Relaxed structures from a DFT study of the aqueous oxidation of the Si-H bond of SiH(GeH3)2-H (a cluster model of SiGe) by peracetic acid; 3 further explicit waters, one-step oxidation

They can include metastable forms and fragments. Learned potentials proposed many of the starting structures.

The reactants' complex (2 C, 2 Ge, 18 H, 6 O and 1 Si atoms, singlet), relaxed in B3LYP-D4 in a continuum of water:
29
pbc="F F F"
Ge 2.938 2.074 -0.135
Si 1.805 0.37 1.1
Ge 1.875 -1.712 -0.069
H 2.453 0.214 2.431
O -2.984 0.633 0.043
O -2.481 0.192 1.306
C -1.946 -1.047 1.265
C -1.518 -1.483 2.632
O -1.85 -1.707 0.25
O -1.807 -1.102 -2.477
O -0.01 0.949 -2.633
O -1.228 2.407 -0.716
H 2.692 3.47 0.478
H 4.459 1.811 -0.131
H 2.466 2.104 -1.601
H 0.395 0.777 1.329
H 1.188 -2.839 0.728
H 1.182 -1.59 -1.44
H 3.342 -2.125 -0.313
H -1.477 -1.937 -2.841
H -1.529 -0.656 3.352
H -2.21 -2.272 2.968
H -0.512 -1.919 2.559
H -2.294 1.334 -0.22
H -1.896 -1.265 -1.512
H -0.608 0.16 -2.612
H 0.852 0.621 -2.335
H -0.696 1.918 -1.401
H -0.602 2.62 -0.007

The products' complex (2 C, 2 Ge, 18 H, 6 O and 1 Si atoms, singlet), relaxed in B3LYP-D4 in a continuum of water:
29
pbc="F F F"
Ge -1.611 -0.776 -1.528
Si -2.386 0.843 0.058
Ge -2.463 3.012 -0.942
H -0.953 0.15 1.755
O -1.369 0.973 1.373
O 1.173 -2.453 0.357
C 1.935 -1.968 -0.481
C 2.247 -2.639 -1.786
O 2.564 -0.823 -0.307
O -0.066 -1.125 2.37
O 2.222 0.426 1.943
O 0.785 2.686 1.283
H -0.17 -0.462 -1.974
H -1.644 -2.214 -0.972
H -2.516 -0.735 -2.78
H -3.753 0.453 0.509
H -3.468 3.029 -2.113
H -1.075 3.398 -1.496
H -2.889 4.093 0.075
H -0.041 2.146 1.298
H 2.154 -1.918 -2.611
H 3.292 -2.987 -1.765
H 1.579 -3.494 -1.948
H -0.479 -1.743 2.991
H 0.353 -1.674 1.66
H 2.38 -0.381 0.597
H 1.495 -0.059 2.383
H 1.813 1.293 1.698
H 0.888 2.951 0.356
